Relaxed structures: P4/mbm Mo3B2(100) on Fm-3m CaO(100)

5 cells of Mo3B2(100) on 8 of CaO(100), with [01-1] along [011]; the film is strained by +0.9% and −3.5% in the plane and +1.0% along its normal. The learned potential PET-MAD placed the film on the substrate, for up to three pairs of terminations. DFT then relaxed up to 6 Å on each side of the interface, with the rest of the substrate held and the rest of the film rigid, and the same atoms of each slab alone.

The interface (40 B, 64 Ca, 60 Mo and 64 O atoms), relaxed in r2SCAN+rVV10:
228
Lattice="6.7783 0 0 0 13.5567 0 0 0 44.8" pbc="T T F"
Ca 1.696 1.692 7.259
Ca 5.085 1.692 7.259
O -0.001 3.386 7.29
O 3.389 3.386 7.29
Ca 1.696 5.081 7.259
Ca 5.085 5.081 7.259
O -0.001 6.775 7.29
O 3.389 6.775 7.29
Ca 1.696 8.47 7.259
Ca 5.085 8.47 7.259
O -0.001 10.165 7.29
O 3.389 10.165 7.29
Ca 1.696 11.859 7.259
Ca 5.085 11.859 7.259
O -0.001 13.554 7.29
O 3.389 13.554 7.29
Ca 0.001 -0.001 9.625
Ca 3.39 -0.001 9.625
O 1.694 1.694 9.635
O 5.083 1.694 9.635
Ca 0.001 3.388 9.625
Ca 3.39 3.388 9.625
O 1.694 5.084 9.635
O 5.083 5.084 9.635
Ca 0.001 6.777 9.625
Ca 3.39 6.777 9.625
O 1.694 8.473 9.635
O 5.083 8.473 9.635
Ca 0.001 10.166 9.625
Ca 3.39 10.166 9.625
O 1.694 11.862 9.635
O 5.083 11.862 9.635
O 0 0 12.017
O 3.389 0 12.017
Ca 1.695 1.695 12.017
Ca 5.084 1.695 12.017
O 0 3.389 12.017
O 3.389 3.389 12.017
Ca 1.695 5.084 12.017
Ca 5.084 5.084 12.017
O 0 6.778 12.017
O 3.389 6.778 12.017
Ca 1.695 8.473 12.017
Ca 5.084 8.473 12.017
O 0 10.167 12.017
O 3.389 10.167 12.017
Ca 1.695 11.862 12.017
Ca 5.084 11.862 12.017
Ca 0 0 14.413
Ca 3.389 0 14.413
O 1.695 1.695 14.413
O 5.084 1.695 14.413
Ca 0 3.389 14.413
Ca 3.389 3.389 14.413
O 1.695 5.084 14.413
O 5.084 5.084 14.413
Ca 0 6.778 14.413
Ca 3.389 6.778 14.413
O 1.695 8.473 14.413
O 5.084 8.473 14.413
Ca 0 10.167 14.413
Ca 3.389 10.167 14.413
O 1.695 11.862 14.413
O 5.084 11.862 14.413
O 0 0 16.81
O 3.389 0 16.81
Ca 1.695 1.695 16.81
Ca 5.084 1.695 16.81
O 0 3.389 16.81
O 3.389 3.389 16.81
Ca 1.695 5.084 16.81
Ca 5.084 5.084 16.81
O 0 6.778 16.81
O 3.389 6.778 16.81
Ca 1.695 8.473 16.81
Ca 5.084 8.473 16.81
O 0 10.167 16.81
O 3.389 10.167 16.81
Ca 1.695 11.862 16.81
Ca 5.084 11.862 16.81
Ca 0 0 19.206
Ca 3.389 0 19.206
O 1.695 1.695 19.206
O 5.084 1.695 19.206
Ca 0 3.389 19.206
Ca 3.389 3.389 19.206
O 1.695 5.084 19.206
O 5.084 5.084 19.206
Ca 0 6.778 19.206
Ca 3.389 6.778 19.206
O 1.695 8.473 19.206
O 5.084 8.473 19.206
Ca 0 10.167 19.206
Ca 3.389 10.167 19.206
O 1.695 11.862 19.206
O 5.084 11.862 19.206
O 3.373 0.013 21.567
O 6.773 0.002 21.566
Ca 1.69 1.695 21.583
Ca 5.045 1.673 21.573
O 0.045 3.391 21.644
O 3.319 3.395 21.62
Ca 1.673 5.096 21.563
Ca 5.129 5.11 21.57
O 0.017 6.768 21.561
O 3.392 6.773 21.557
Ca 1.68 8.465 21.579
Ca 5.11 8.49 21.622
O 3.429 10.175 21.622
O 6.738 10.174 21.624
Ca 1.73 11.865 21.585
Ca 5.047 11.853 21.611
O 5.021 1.643 23.796
O 5.083 5.116 23.785
Ca 3.472 6.865 23.842
O 1.689 8.409 23.802
O 1.723 11.916 23.819
Ca 6.763 13.498 23.845
Ca 3.522 3.405 23.976
Ca 0.135 10.059 24.031
Ca 6.499 3.372 24.136
O 5.001 8.561 24.172
Ca 3.23 10.245 24.154
O 5.173 11.851 24.281
Ca 3.392 0.029 24.42
Ca 0.083 6.731 24.434
O 1.439 1.8 24.461
O 1.925 5.071 24.583
Mo 1.752 3.38 26.317
Mo 4.696 8.655 26.267
Mo 5.674 11.673 26.282
Mo 0.645 1.009 26.418
Mo 2.894 5.827 26.415
B 5.233 1.714 27.144
B 6.554 4.386 27.116
B 1.093 7.089 27.145
B 2.498 9.807 27.05
B 3.815 12.563 27.122
Mo 0.173 9.282 27.424
Mo 1.542 11.999 27.401
Mo 4.259 3.804 27.513
Mo 5.553 6.548 27.484
Mo 2.974 1.135 27.558
Mo 2.947 7.882 28.227
Mo 4.321 10.608 28.254
Mo 5.684 13.324 28.275
Mo 0.243 2.486 28.4
Mo 1.57 5.192 28.401
B 6.538 11.198 28.623
B 1.106 0.326 28.695
B 2.443 3.07 28.718
B 3.804 5.767 28.715
B 5.152 8.489 28.682
Mo 1.844 10.143 29.317
Mo 4.569 2.018 29.418
Mo 5.902 4.725 29.407
Mo 0.482 7.452 29.377
Mo 3.198 12.825 29.362
B 3.92 9.1 30.042
B 5.294 11.803 30.049
B 6.65 0.952 30.094
B 1.235 3.669 30.131
B 2.585 6.411 30.087
Mo 2.094 1.532 30.445
Mo 3.441 4.269 30.447
Mo 4.789 6.987 30.418
Mo 6.151 9.688 30.402
Mo 0.727 12.386 30.416
Mo 4.794 0.185 31.377
Mo 6.149 2.91 31.402
Mo 0.726 5.624 31.39
Mo 2.076 8.339 31.368
Mo 3.434 11.03 31.364
B 3.928 2.321 31.74
B 5.284 5.04 31.742
B 6.636 7.754 31.726
B 1.215 10.455 31.718
B 2.571 13.158 31.736
Mo 0.472 0.661 32.424
Mo 1.828 3.372 32.424
Mo 3.183 6.083 32.424
Mo 4.539 8.795 32.424
Mo 5.895 11.506 32.424
B 5.159 1.706 33.111
B 6.514 4.417 33.111
B 1.091 7.128 33.111
B 2.447 9.84 33.111
B 3.803 12.551 33.111
Mo 2.909 1.136 33.447
Mo 4.264 3.848 33.447
Mo 5.62 6.559 33.447
Mo 0.197 9.27 33.447
Mo 1.553 11.982 33.447
Mo 0.256 2.463 34.377
Mo 1.612 5.175 34.377
Mo 2.967 7.886 34.377
Mo 4.323 10.598 34.377
Mo 5.679 13.309 34.377
B 1.116 0.337 34.845
B 2.472 3.048 34.845
B 3.828 5.759 34.845
B 5.183 8.47 34.845
B 6.539 11.182 34.845
Mo 4.561 2.001 35.409
Mo 5.917 4.712 35.409
Mo 0.494 7.423 35.409
Mo 1.85 10.135 35.409
Mo 3.205 12.846 35.409
B 6.644 0.961 36.156
B 1.222 3.673 36.156
B 2.577 6.384 36.156
B 3.933 9.095 36.156
B 5.289 11.807 36.156
Mo 2.083 1.55 36.588
Mo 3.439 4.261 36.588
Mo 4.795 6.973 36.588
Mo 6.15 9.684 36.588
Mo 0.728 12.395 36.588
Mo 4.749 0.211 37.285
Mo 6.104 2.922 37.285
Mo 0.682 5.634 37.285
Mo 2.038 8.345 37.285
Mo 3.393 11.056 37.285
B 3.996 2.286 37.578
B 5.351 4.997 37.578
B 6.707 7.708 37.578
B 1.284 10.42 37.578
B 2.64 13.131 37.578

The strained slab of P4/mbm Mo3B2(100) alone (40 B and 60 Mo atoms), relaxed in r2SCAN+rVV10:
100
Lattice="6.7783 0 0 0 13.5567 0 0 0 25.6" pbc="T T F"
Mo 0.355 0.727 7.193
Mo 1.711 3.438 7.193
Mo 3.067 6.15 7.194
Mo 4.423 8.862 7.193
Mo 5.778 11.573 7.193
B 5.181 1.7 7.933
B 6.537 4.411 7.933
B 1.114 7.123 7.933
B 2.47 9.834 7.933
B 3.826 12.545 7.933
Mo 2.902 1.145 8.237
Mo 4.258 3.857 8.237
Mo 5.614 6.568 8.237
Mo 0.191 9.28 8.237
Mo 1.547 11.991 8.237
Mo 0.221 2.484 9.108
Mo 1.576 5.196 9.107
Mo 2.932 7.907 9.107
Mo 4.287 10.618 9.108
Mo 5.643 13.33 9.108
B 1.094 0.354 9.446
B 2.45 3.066 9.446
B 3.805 5.777 9.446
B 5.161 8.488 9.446
B 6.517 11.2 9.446
Mo 4.529 2.028 10.164
Mo 5.885 4.739 10.164
Mo 0.462 7.451 10.163
Mo 1.818 10.162 10.164
Mo 3.174 12.873 10.164
B 6.62 0.983 10.877
B 1.197 3.694 10.877
B 2.553 6.406 10.876
B 3.908 9.117 10.877
B 5.264 11.828 10.877
Mo 2.061 1.567 11.207
Mo 3.417 4.278 11.208
Mo 4.772 6.989 11.207
Mo 6.128 9.701 11.207
Mo 0.706 12.412 11.208
Mo 4.775 0.212 12.172
Mo 6.131 2.923 12.171
Mo 0.708 5.635 12.171
Mo 2.064 8.346 12.172
Mo 3.42 11.057 12.172
B 3.907 2.339 12.518
B 5.262 5.05 12.518
B 6.618 7.762 12.518
B 1.195 10.473 12.518
B 2.551 13.184 12.518
Mo 0.457 0.674 13.21
Mo 1.813 3.385 13.21
Mo 3.169 6.096 13.21
Mo 4.524 8.808 13.21
Mo 5.88 11.519 13.21
B 5.144 1.719 13.897
B 6.499 4.43 13.897
B 1.077 7.141 13.897
B 2.432 9.853 13.897
B 3.788 12.564 13.897
Mo 2.894 1.149 14.232
Mo 4.25 3.861 14.232
Mo 5.605 6.572 14.232
Mo 0.182 9.284 14.232
Mo 1.538 11.995 14.232
Mo 0.241 2.477 15.162
Mo 1.597 5.188 15.162
Mo 2.953 7.899 15.162
Mo 4.308 10.611 15.162
Mo 5.664 13.322 15.162
B 1.102 0.35 15.631
B 2.457 3.061 15.631
B 3.813 5.772 15.631
B 5.169 8.484 15.631
B 6.524 11.195 15.631
Mo 4.546 2.014 16.195
Mo 5.902 4.725 16.195
Mo 0.479 7.436 16.195
Mo 1.835 10.148 16.195
Mo 3.191 12.859 16.195
B 6.63 0.974 16.941
B 1.207 3.686 16.941
B 2.563 6.397 16.941
B 3.918 9.108 16.941
B 5.274 11.82 16.941
Mo 2.069 1.563 17.374
Mo 3.424 4.274 17.374
Mo 4.78 6.986 17.374
Mo 6.136 9.697 17.374
Mo 0.713 12.408 17.374
Mo 4.734 0.224 18.07
Mo 6.09 2.936 18.07
Mo 0.667 5.647 18.07
Mo 2.023 8.358 18.07
Mo 3.378 11.07 18.07
B 3.981 2.299 18.364
B 5.337 5.01 18.364
B 6.692 7.721 18.364
B 1.27 10.433 18.364
B 2.625 13.144 18.364

The interface (40 B, 64 Ca, 60 Mo and 64 O atoms), relaxed in r2SCAN+rVV10:
228
Lattice="6.7783 0 0 0 13.5567 0 0 0 43.2" pbc="T T F"
Ca 1.696 1.692 6.596
Ca 5.085 1.692 6.596
O -0.001 3.386 6.627
O 3.389 3.386 6.627
Ca 1.696 5.081 6.596
Ca 5.085 5.081 6.596
O -0.001 6.775 6.627
O 3.389 6.775 6.627
Ca 1.696 8.47 6.596
Ca 5.085 8.47 6.596
O -0.001 10.165 6.627
O 3.389 10.165 6.627
Ca 1.696 11.859 6.596
Ca 5.085 11.859 6.596
O -0.001 13.554 6.627
O 3.389 13.554 6.627
Ca 0.001 -0.001 8.962
Ca 3.39 -0.001 8.962
O 1.694 1.694 8.972
O 5.083 1.694 8.972
Ca 0.001 3.388 8.962
Ca 3.39 3.388 8.962
O 1.694 5.084 8.972
O 5.083 5.084 8.972
Ca 0.001 6.777 8.962
Ca 3.39 6.777 8.962
O 1.694 8.473 8.972
O 5.083 8.473 8.972
Ca 0.001 10.166 8.962
Ca 3.39 10.166 8.962
O 1.694 11.862 8.972
O 5.083 11.862 8.972
O 0 0 11.354
O 3.389 0 11.354
Ca 1.695 1.695 11.354
Ca 5.084 1.695 11.354
O 0 3.389 11.354
O 3.389 3.389 11.354
Ca 1.695 5.084 11.354
Ca 5.084 5.084 11.354
O 0 6.778 11.354
O 3.389 6.778 11.354
Ca 1.695 8.473 11.354
Ca 5.084 8.473 11.354
O 0 10.167 11.354
O 3.389 10.167 11.354
Ca 1.695 11.862 11.354
Ca 5.084 11.862 11.354
Ca 0 0 13.751
Ca 3.389 0 13.751
O 1.695 1.695 13.751
O 5.084 1.695 13.751
Ca 0 3.389 13.751
Ca 3.389 3.389 13.751
O 1.695 5.084 13.751
O 5.084 5.084 13.751
Ca 0 6.778 13.751
Ca 3.389 6.778 13.751
O 1.695 8.473 13.751
O 5.084 8.473 13.751
Ca 0 10.167 13.751
Ca 3.389 10.167 13.751
O 1.695 11.862 13.751
O 5.084 11.862 13.751
O 0 0 16.147
O 3.389 0 16.147
Ca 1.695 1.695 16.147
Ca 5.084 1.695 16.147
O 0 3.389 16.147
O 3.389 3.389 16.147
Ca 1.695 5.084 16.147
Ca 5.084 5.084 16.147
O 0 6.778 16.147
O 3.389 6.778 16.147
Ca 1.695 8.473 16.147
Ca 5.084 8.473 16.147
O 0 10.167 16.147
O 3.389 10.167 16.147
Ca 1.695 11.862 16.147
Ca 5.084 11.862 16.147
Ca 0 0 18.544
Ca 3.389 0 18.544
O 1.695 1.695 18.544
O 5.084 1.695 18.544
Ca 0 3.389 18.544
Ca 3.389 3.389 18.544
O 1.695 5.084 18.544
O 5.084 5.084 18.544
Ca 0 6.778 18.544
Ca 3.389 6.778 18.544
O 1.695 8.473 18.544
O 5.084 8.473 18.544
Ca 0 10.167 18.544
Ca 3.389 10.167 18.544
O 1.695 11.862 18.544
O 5.084 11.862 18.544
Ca 1.716 1.684 20.915
Ca 5.065 1.675 20.877
O 0.045 3.378 20.942
O 3.343 3.382 20.94
Ca 5.106 5.1 20.914
Ca 1.68 8.454 20.912
O 6.748 10.172 20.933
Ca 1.748 11.865 20.902
Ca 5.076 11.859 20.942
O 0.018 13.555 20.859
O 3.4 13.554 20.926
Ca 1.674 5.065 20.951
O 3.391 6.769 20.958
O 6.775 6.771 20.957
Ca 5.093 8.495 20.969
O 3.433 10.168 20.965
Ca 0.045 0.013 23.119
O 5.05 1.666 23.089
O 5.093 5.104 23.149
O 1.669 8.398 23.134
O 1.778 11.899 23.145
Ca 3.523 3.308 23.307
Ca 6.632 3.379 23.341
Ca 3.384 6.782 23.259
Ca 0.121 10.151 23.289
Ca 3.218 10.191 23.456
O 1.523 1.627 23.618
O 1.738 4.821 23.599
Ca 0.001 6.774 23.624
O 5.035 8.72 23.573
O 5.356 11.957 23.569
Ca 3.483 13.527 23.624
Mo 6.007 12.116 25.647
Mo 0.932 1.389 25.666
Mo 1.961 4.321 25.658
Mo 4.914 9.225 25.724
B 5.471 0.7 26.09
Mo 3.529 6.736 26.062
B 0.009 3.449 26.162
B 2.708 8.792 26.196
B 4.009 11.438 26.153
B 1.33 6.28 26.256
Mo 1.884 12.584 26.545
Mo 3.325 1.804 26.609
Mo 4.649 4.455 26.609
Mo 0.557 9.906 26.626
Mo 6.024 7.166 26.738
B 6.634 0.083 27.315
B 1.225 2.84 27.354
B 5.243 10.897 27.367
B 2.489 5.523 27.512
B 3.884 8.281 27.534
Mo 5.74 2.227 27.738
Mo 4.34 13.089 27.748
Mo 2.981 10.392 27.786
Mo 0.26 4.958 27.862
Mo 1.611 7.722 27.905
Mo 1.709 0.854 28.613
Mo 3.049 3.57 28.631
Mo 0.329 11.724 28.614
Mo 4.403 6.277 28.695
Mo 5.763 9.017 28.698
B 3.904 1.442 29.021
B 2.539 12.313 29.032
B 5.25 4.151 29.052
B 6.602 6.888 29.121
B 1.174 9.623 29.093
Mo 6.011 0.4 29.712
Mo 0.591 3.099 29.728
Mo 4.66 11.264 29.728
Mo 1.944 5.813 29.777
Mo 3.302 8.56 29.786
B 2.679 2.058 30.381
B 4.032 4.765 30.41
B 5.388 7.491 30.428
B 6.746 10.225 30.41
B 1.322 12.925 30.378
Mo 4.915 2.634 30.795
Mo 6.266 5.346 30.83
Mo 0.85 8.077 30.84
Mo 2.201 10.797 30.8
Mo 3.562 13.488 30.796
Mo 0.84 1.295 31.724
Mo 2.196 4.006 31.724
Mo 3.551 6.718 31.724
Mo 4.907 9.429 31.724
Mo 6.263 12.14 31.724
B 5.392 0.714 32.105
B 6.748 3.425 32.105
B 1.325 6.136 32.105
B 2.681 8.848 32.105
B 4.036 11.559 32.105
Mo 3.297 1.76 32.739
Mo 4.653 4.471 32.739
Mo 6.009 7.183 32.739
Mo 0.586 9.894 32.739
Mo 1.942 12.605 32.739
B 6.609 0.106 33.45
B 1.186 2.817 33.45
B 2.542 5.528 33.45
B 3.897 8.24 33.45
B 5.253 10.951 33.45
Mo 5.78 2.215 33.869
Mo 0.357 4.927 33.869
Mo 1.713 7.638 33.869
Mo 3.068 10.349 33.869
Mo 4.424 13.061 33.869
Mo 1.644 0.895 34.691
Mo 2.999 3.606 34.691
Mo 4.355 6.318 34.691
Mo 5.711 9.029 34.691
Mo 0.288 11.741 34.691
B 3.911 1.453 35.046
B 5.267 4.165 35.046
B 6.622 6.876 35.046
B 1.2 9.587 35.046
B 2.555 12.299 35.046
Mo 6.016 0.399 35.89
Mo 0.594 3.11 35.89
Mo 1.949 5.822 35.89
Mo 3.305 8.533 35.89
Mo 4.661 11.244 35.89
B 2.738 2.041 36.297
B 4.094 4.752 36.297
B 5.449 7.464 36.297
B 0.027 10.175 36.297
B 1.383 12.886 36.297
Mo 4.813 2.698 36.648
Mo 6.168 5.409 36.648
Mo 0.746 8.121 36.648
Mo 2.101 10.832 36.648
Mo 3.457 13.543 36.648

The strained slab of P4/mbm Mo3B2(100) alone (40 B and 60 Mo atoms), relaxed in r2SCAN+rVV10:
100
Lattice="6.7783 0 0 0 13.5567 0 0 0 24" pbc="T T F"
Mo 0.798 1.308 6.616
Mo 2.153 4.019 6.616
Mo 3.509 6.731 6.616
Mo 4.865 9.442 6.616
Mo 6.22 12.153 6.616
B 5.462 0.672 6.945
B 0.04 3.383 6.945
B 1.395 6.094 6.945
B 2.751 8.806 6.945
B 4.107 11.517 6.945
Mo 3.345 1.729 7.328
Mo 4.701 4.441 7.328
Mo 6.056 7.152 7.328
Mo 0.634 9.864 7.328
Mo 1.989 12.575 7.328
B 6.628 0.087 8.206
B 1.206 2.799 8.206
B 2.562 5.51 8.206
B 3.917 8.221 8.206
B 5.273 10.933 8.206
Mo 5.692 2.25 8.578
Mo 0.27 4.961 8.578
Mo 1.625 7.673 8.579
Mo 2.981 10.384 8.579
Mo 4.337 13.095 8.578
Mo 1.724 0.845 9.373
Mo 3.08 3.556 9.373
Mo 4.436 6.267 9.373
Mo 5.792 8.978 9.373
Mo 0.369 11.69 9.373
B 3.911 1.447 9.815
B 5.267 4.158 9.815
B 6.622 6.87 9.815
B 1.2 9.581 9.815
B 2.555 12.293 9.815
Mo 6.031 0.39 10.492
Mo 0.609 3.102 10.492
Mo 1.964 5.813 10.492
Mo 3.32 8.524 10.492
Mo 4.676 11.236 10.492
B 2.694 2.056 11.141
B 4.05 4.767 11.141
B 5.405 7.478 11.141
B 6.761 10.19 11.141
B 1.338 12.901 11.141
Mo 4.923 2.638 11.559
Mo 6.279 5.349 11.56
Mo 0.856 8.06 11.559
Mo 2.212 10.771 11.559
Mo 3.568 13.483 11.56
Mo 0.853 1.283 12.467
Mo 2.208 3.994 12.467
Mo 3.564 6.706 12.467
Mo 4.92 9.417 12.467
Mo 6.275 12.129 12.467
B 5.405 0.702 12.848
B 6.76 3.413 12.848
B 1.338 6.124 12.848
B 2.693 8.836 12.848
B 4.049 11.547 12.848
Mo 3.31 1.748 13.482
Mo 4.666 4.46 13.482
Mo 6.021 7.171 13.482
Mo 0.599 9.882 13.482
Mo 1.954 12.594 13.482
B 6.621 0.094 14.193
B 1.199 2.805 14.193
B 2.554 5.516 14.193
B 3.91 8.228 14.193
B 5.266 10.939 14.193
Mo 5.792 2.203 14.612
Mo 0.37 4.915 14.612
Mo 1.725 7.626 14.612
Mo 3.081 10.337 14.612
Mo 4.437 13.049 14.612
Mo 1.657 0.883 15.434
Mo 3.012 3.595 15.434
Mo 4.368 6.306 15.434
Mo 5.723 9.017 15.434
Mo 0.301 11.729 15.434
B 3.924 1.441 15.789
B 5.279 4.153 15.789
B 6.635 6.864 15.789
B 1.212 9.575 15.789
B 2.568 12.287 15.789
Mo 6.029 0.387 16.633
Mo 0.606 3.098 16.633
Mo 1.962 5.809 16.633
Mo 3.318 8.521 16.633
Mo 4.673 11.232 16.633
B 2.751 2.029 17.04
B 4.106 4.74 17.04
B 5.462 7.452 17.04
B 0.04 10.163 17.04
B 1.395 12.874 17.04
Mo 4.825 2.686 17.391
Mo 6.181 5.397 17.391
Mo 0.758 8.109 17.391
Mo 2.114 10.82 17.391
Mo 3.47 13.531 17.391

The interface (40 B, 64 Ca, 60 Mo and 64 O atoms), relaxed in r2SCAN+rVV10:
228
Lattice="6.7783 0 0 0 13.5567 0 0 0 44.8" pbc="T T F"
Ca 1.696 1.692 7.229
Ca 5.085 1.692 7.229
Ca 1.696 5.081 7.229
Ca 5.085 5.081 7.229
Ca 1.696 8.47 7.229
Ca 5.085 8.47 7.229
Ca 1.696 11.859 7.229
Ca 5.085 11.859 7.229
O -0.001 3.386 7.26
O 3.389 3.386 7.26
O -0.001 6.775 7.26
O 3.389 6.775 7.26
O -0.001 10.165 7.26
O 3.389 10.165 7.26
O -0.001 13.554 7.26
O 3.389 13.554 7.26
Ca 0.001 -0.001 9.595
Ca 3.39 -0.001 9.595
O 1.694 1.694 9.605
O 5.083 1.694 9.605
Ca 0.001 3.388 9.595
Ca 3.39 3.388 9.595
O 1.694 5.084 9.605
O 5.083 5.084 9.605
Ca 0.001 6.777 9.595
Ca 3.39 6.777 9.595
O 1.694 8.473 9.605
O 5.083 8.473 9.605
Ca 0.001 10.166 9.595
Ca 3.39 10.166 9.595
O 1.694 11.862 9.605
O 5.083 11.862 9.605
O 0 0 11.987
O 3.389 0 11.987
Ca 1.695 1.695 11.987
Ca 5.084 1.695 11.987
O 0 3.389 11.987
O 3.389 3.389 11.987
Ca 1.695 5.084 11.987
Ca 5.084 5.084 11.987
O 0 6.778 11.987
O 3.389 6.778 11.987
Ca 1.695 8.473 11.987
Ca 5.084 8.473 11.987
O 0 10.167 11.987
O 3.389 10.167 11.987
Ca 1.695 11.862 11.987
Ca 5.084 11.862 11.987
Ca 0 0 14.383
Ca 3.389 0 14.383
O 1.695 1.695 14.383
O 5.084 1.695 14.383
Ca 0 3.389 14.383
Ca 3.389 3.389 14.383
O 1.695 5.084 14.383
O 5.084 5.084 14.383
Ca 0 6.778 14.383
Ca 3.389 6.778 14.383
O 1.695 8.473 14.383
O 5.084 8.473 14.383
Ca 0 10.167 14.383
Ca 3.389 10.167 14.383
O 1.695 11.862 14.383
O 5.084 11.862 14.383
O 0 0 16.78
O 3.389 0 16.78
Ca 1.695 1.695 16.78
Ca 5.084 1.695 16.78
O 0 3.389 16.78
O 3.389 3.389 16.78
Ca 1.695 5.084 16.78
Ca 5.084 5.084 16.78
O 0 6.778 16.78
O 3.389 6.778 16.78
Ca 1.695 8.473 16.78
Ca 5.084 8.473 16.78
O 0 10.167 16.78
O 3.389 10.167 16.78
Ca 1.695 11.862 16.78
Ca 5.084 11.862 16.78
Ca 0 0 19.177
Ca 3.389 0 19.177
O 1.695 1.695 19.177
O 5.084 1.695 19.177
Ca 0 3.389 19.177
Ca 3.389 3.389 19.177
O 1.695 5.084 19.177
O 5.084 5.084 19.177
Ca 0 6.778 19.177
Ca 3.389 6.778 19.177
O 1.695 8.473 19.177
O 5.084 8.473 19.177
Ca 0 10.167 19.177
Ca 3.389 10.167 19.177
O 1.695 11.862 19.177
O 5.084 11.862 19.177
Ca 1.69 5.067 21.508
Ca 1.727 11.857 21.543
Ca 5.08 11.861 21.49
O 6.753 13.52 21.529
Ca 1.706 1.691 21.559
Ca 5.072 1.678 21.551
O 0.035 3.4 21.57
O 3.354 3.403 21.578
Ca 5.105 5.079 21.558
O 3.376 6.745 21.603
O 0.042 6.751 21.6
Ca 1.699 8.444 21.579
Ca 5.105 8.478 21.584
O 3.431 10.173 21.583
O 6.757 10.185 21.583
O 3.428 13.533 21.569
O 1.618 1.66 23.836
O 5.069 1.66 23.809
O 5.116 5.084 23.778
O 1.781 11.828 23.759
Ca 0.07 0.022 23.851
O 1.72 8.38 23.858
O 5.069 8.59 23.871
Ca 3.466 3.304 23.984
Ca 6.671 3.321 24.01
Ca 3.532 6.797 23.985
Ca 0.094 10.116 23.997
Ca 3.291 10.122 24.009
Ca 6.774 6.776 24.146
Ca 3.324 0.056 24.161
O 1.619 4.792 24.626
O 5.291 12.053 24.624
B 2.691 2.092 26.532
B 4.064 4.768 26.523
Mo 5.905 12.139 26.538
B 1.275 12.856 26.469
Mo 1.945 4.233 26.569
B 5.422 7.366 26.551
B 6.748 10.133 26.624
Mo 0.598 1.406 26.748
Mo 4.644 9.425 26.845
Mo 3.272 6.843 26.99
Mo 4.568 2.787 27.534
Mo 3.217 0.061 27.593
Mo 5.939 5.461 27.625
Mo 0.533 8.156 27.584
Mo 1.852 10.921 27.561
B 5.441 0.626 27.876
B 0.041 3.361 27.89
B 4.098 11.477 27.894
B 1.369 6.038 27.957
B 2.721 8.81 27.968
Mo 2.092 2.302 28.676
Mo 3.464 4.988 28.713
Mo 4.865 7.731 28.73
Mo 6.175 10.459 28.713
Mo 0.738 13.17 28.654
B 4.225 1.254 29.282
B 5.582 3.942 29.308
B 0.18 6.664 29.322
B 1.519 9.387 29.305
B 2.865 12.098 29.288
Mo 6.414 1.845 29.69
Mo 1.018 4.534 29.701
Mo 3.714 9.985 29.725
Mo 5.085 12.696 29.679
Mo 2.371 7.271 29.76
Mo 2.39 0.469 30.636
Mo 3.756 3.165 30.65
Mo 5.119 5.879 30.658
Mo 6.47 8.614 30.667
Mo 1.047 11.322 30.651
B 1.506 2.598 31.002
B 2.868 5.31 31.017
B 4.223 8.034 31.02
B 5.576 10.75 31.013
B 0.15 13.459 30.992
Mo 4.832 0.947 31.703
Mo 6.188 3.659 31.703
Mo 0.765 6.37 31.703
Mo 2.121 9.082 31.703
Mo 3.476 11.793 31.703
B 2.738 1.992 32.391
B 4.093 4.704 32.391
B 5.449 7.415 32.391
B 0.026 10.126 32.391
B 1.382 12.838 32.391
Mo 0.512 1.412 32.729
Mo 1.867 4.124 32.729
Mo 3.223 6.835 32.729
Mo 4.579 9.546 32.729
Mo 5.934 12.258 32.729
Mo 3.224 0.055 33.685
Mo 4.579 2.767 33.685
Mo 5.935 5.478 33.685
Mo 0.512 8.189 33.685
Mo 1.868 10.901 33.685
B 5.447 0.637 34.009
B 0.024 3.349 34.009
B 1.38 6.06 34.009
B 2.735 8.772 34.009
B 4.091 11.483 34.009
Mo 2.109 2.308 34.725
Mo 3.464 5.019 34.725
Mo 4.82 7.73 34.725
Mo 6.176 10.442 34.725
Mo 0.753 13.153 34.725
B 4.139 1.291 35.472
B 5.495 4.003 35.472
B 0.072 6.714 35.472
B 1.427 9.425 35.472
B 2.783 12.137 35.472
Mo 6.388 1.861 35.779
Mo 0.965 4.573 35.779
Mo 2.321 7.284 35.779
Mo 3.676 9.995 35.779
Mo 5.032 12.707 35.779
Mo 2.321 0.51 36.684
Mo 3.677 3.222 36.684
Mo 5.033 5.933 36.684
Mo 6.388 8.644 36.684
Mo 0.966 11.356 36.684
B 1.435 2.641 36.974
B 2.791 5.352 36.974
B 4.147 8.063 36.974
B 5.502 10.775 36.974
B 0.08 13.486 36.974
Mo 4.918 0.899 37.673
Mo 6.274 3.61 37.673
Mo 0.851 6.322 37.673
Mo 2.207 9.033 37.673
Mo 3.562 11.745 37.673
